Relaxed structures from a DFT study of the aqueous cleavage of the Sn-O bond of Sn(OH)3-OSn(OH)3 (a cluster model of SnO2) by acid hydrolysis with H3O⁺; no further explicit waters, hydrolysis

They can include metastable forms and fragments. Learned potentials proposed many of the starting structures.

The reactants' complex (9 H, 8 O and 2 Sn atoms, charge +1, singlet), relaxed in B3LYP-D4 in a continuum of water:
19
pbc="F F F"
O 0.338 -3.204 -1.747
Sn -0.676 -2.02 -0.536
O -2.588 -2.486 -0.647
O -0.216 -2.2 1.403
O -0.359 -0.11 -0.887
Sn 0.308 1.369 0.221
O 0.078 2.597 -1.611
O -1.023 2.542 1.087
O 2.234 1.795 0.272
O 0.598 0.181 2.027
H 1.261 -2.91 -1.847
H -2.877 -2.627 -1.565
H 0.333 -2.98 1.599
H 0.136 3.564 -1.498
H -1.162 2.281 2.013
H 2.496 2.36 -0.475
H 1.495 0.22 2.404
H 0.354 -0.8 1.918
H -0.729 2.429 -2.132

The products' complex (9 H, 8 O and 2 Sn atoms, charge +1, singlet), relaxed in B3LYP-D4 in a continuum of water:
19
pbc="F F F"
O -0.755 -1.426 1.535
Sn -1.576 -1.221 -0.255
O -0.009 -1.316 -1.494
O -2.885 -2.551 -0.878
O -2.181 0.662 -0.097
Sn 1.466 1.584 0.612
O 1.309 0.323 2.104
O 2.965 2.835 0.671
O -0.129 2.515 -0.028
O 1.864 0.348 -1.056
H -0.482 -2.341 1.724
H -0.25 -1.406 -2.433
H -3.716 -2.498 -0.372
H 0.569 -0.317 1.926
H 3.723 2.48 1.169
H -0.9 1.89 -0.054
H 1.124 -0.347 -1.275
H -2.858 0.901 -0.754
H 2.723 -0.115 -1.045
